Relaxed structures: P-6m2 NbN(10-11) on Fm-3m PtSn2(111)

6 cells of NbN(10-11) on 4 of PtSn2(111), with [10-1-2] along [1-21]; the film is strained by +3.2% and +2.9% in the plane and −1.5% along its normal. The learned potential PET-MAD placed the film on the substrate, for up to three pairs of terminations. DFT then relaxed up to 6 Å on each side of the interface, with the rest of the substrate held and the rest of the film rigid, and the same atoms of each slab alone.

The strained slab of P-6m2 NbN(10-11) alone (42 N and 42 Nb atoms), relaxed in r2SCAN+rVV10:
84
Lattice="0 7.9057 0 -9.1287 0 0 0 0 25.6" pbc="T T F"
Nb -8.75 3.916 7.063
Nb -5.706 3.916 7.063
Nb -2.663 3.915 7.063
Nb -7.228 7.869 7.063
Nb -4.184 7.869 7.063
Nb -1.143 7.868 7.063
N -7.228 2.146 7.381
N -4.185 2.146 7.381
N -1.142 2.146 7.381
N -8.749 6.098 7.381
N -5.706 6.099 7.381
N -2.663 6.099 7.381
Nb -8.749 1.685 8.876
Nb -5.706 1.685 8.877
Nb -2.663 1.685 8.877
Nb -7.228 5.638 8.876
Nb -4.185 5.638 8.877
Nb -1.142 5.638 8.877
N -8.749 3.928 9.184
N -5.706 3.928 9.184
N -2.663 3.928 9.184
N -7.228 7.881 9.184
N -4.185 7.881 9.184
N -1.142 7.881 9.184
Nb -7.228 3.43 10.766
Nb -4.185 3.43 10.766
Nb -1.142 3.43 10.766
Nb -8.749 7.383 10.766
Nb -5.707 7.383 10.766
Nb -2.664 7.383 10.766
N -8.749 1.739 11.084
N -5.707 1.739 11.084
N -2.664 1.739 11.084
N -7.228 5.692 11.084
N -4.185 5.692 11.084
N -1.142 5.692 11.084
Nb -7.228 1.218 12.638
Nb -4.185 1.218 12.638
Nb -1.142 1.218 12.638
Nb -8.749 5.171 12.638
Nb -5.707 5.171 12.638
Nb -2.664 5.171 12.638
N -7.228 3.487 12.958
N -4.185 3.487 12.958
N -1.142 3.487 12.958
N -8.749 7.44 12.958
N -5.707 7.44 12.958
N -2.664 7.44 12.958
Nb -8.749 2.963 14.519
Nb -5.706 2.963 14.519
Nb -2.663 2.963 14.519
Nb -7.228 6.916 14.519
Nb -4.185 6.916 14.519
Nb -1.142 6.916 14.519
N -7.229 1.29 14.829
N -4.186 1.29 14.829
N -1.143 1.29 14.829
N -8.75 5.243 14.829
N -5.707 5.243 14.829
N -2.664 5.243 14.829
Nb -8.748 0.778 16.421
Nb -5.706 0.778 16.421
Nb -2.663 0.778 16.421
Nb -7.227 4.731 16.421
Nb -4.184 4.731 16.421
Nb -1.141 4.731 16.421
N -8.749 3.032 16.72
N -5.706 3.032 16.72
N -2.663 3.032 16.72
N -7.228 6.985 16.72
N -4.185 6.985 16.72
N -1.142 6.985 16.72
Nb -7.222 2.412 18.259
Nb -4.179 2.412 18.259
Nb -1.136 2.412 18.259
Nb -8.743 6.365 18.259
Nb -5.701 6.365 18.259
Nb -2.658 6.365 18.259
N -8.749 0.989 18.518
N -5.706 0.989 18.518
N -2.663 0.989 18.518
N -7.228 4.942 18.518
N -4.185 4.942 18.518
N -1.142 4.942 18.518
